Relaxed point defects in MnFe3Al2 (Cmmm)

Each is one defect in a periodic cell, named by the atoms that it adds and removes. Nearby atoms may have rearranged, and its site needn't be the most stable one. Unless it was free, the lattice is the bulk crystal's, which may come from another functional.

One Mn vacancy (Al24Fe36Mn11, net moment 120.7 μB), relaxed in r2SCAN:
71
Lattice="-10.3532 0 0 5.1766 5.8026 7.5923 -5.1766 5.8026 -7.5923" pbc="T T T"
Fe -13.902 5.803 -5.669
Fe -10.353 5.803 -5.727
Fe -6.804 5.803 -5.669
Al -10.353 3.934 -3.876
Al -10.353 7.671 -3.876
Mn -12.081 5.803 -3.815
Mn -8.625 5.803 -3.815
Al -6.902 3.924 -3.75
Al -3.451 3.924 -3.75
Mn -5.177 5.803 -3.695
Al -6.902 7.682 -3.75
Al -3.451 7.682 -3.75
Fe -10.353 1.963 -2.019
Fe -10.353 9.642 -2.019
Fe -6.989 1.905 -1.855
Fe -3.364 1.905 -1.855
Fe -8.667 3.868 -1.924
Fe -1.686 3.868 -1.924
Fe -10.353 5.803 -1.923
Fe -6.949 5.803 -1.862
Fe -3.404 5.803 -1.862
Fe -8.667 7.737 -1.924
Fe -1.686 7.737 -1.924
Fe -6.989 9.7 -1.855
Fe -3.364 9.7 -1.855
Fe -5.177 3.833 -1.834
Fe -5.177 7.772 -1.834
Mn -6.946 0 0
Mn -3.407 0 0
Al -8.839 1.714 0
Al -1.514 1.714 0
Al -5.177 1.868 0
Al -6.989 3.871 0
Al -3.365 3.871 0
Al 0 3.907 0
Mn -8.665 5.803 0
Mn -5.177 5.803 0
Mn -1.688 5.803 0
Al -6.989 7.734 0
Al -3.365 7.734 0
Al 0 7.698 0
Al -5.177 9.737 0
Al -8.839 9.891 0
Al -1.514 9.891 0
Fe -5.177 3.833 1.834
Fe -5.177 7.772 1.834
Fe -6.989 1.905 1.855
Fe -3.364 1.905 1.855
Fe -8.667 3.868 1.924
Fe -1.686 3.868 1.924
Fe -6.949 5.803 1.862
Fe -3.404 5.803 1.862
Fe 0 5.803 1.923
Fe -8.667 7.737 1.924
Fe -1.686 7.737 1.924
Fe -6.989 9.7 1.855
Fe -3.364 9.7 1.855
Fe 0 1.963 2.019
Fe 0 9.642 2.019
Al -6.902 3.924 3.75
Al -3.451 3.924 3.75
Mn -5.177 5.803 3.695
Al -6.902 7.682 3.75
Al -3.451 7.682 3.75
Mn -1.728 5.803 3.815
Mn 1.728 5.803 3.815
Al 0 3.934 3.876
Al 0 7.671 3.876
Fe -3.549 5.803 5.669
Fe 0 5.803 5.727
Fe 3.549 5.803 5.669
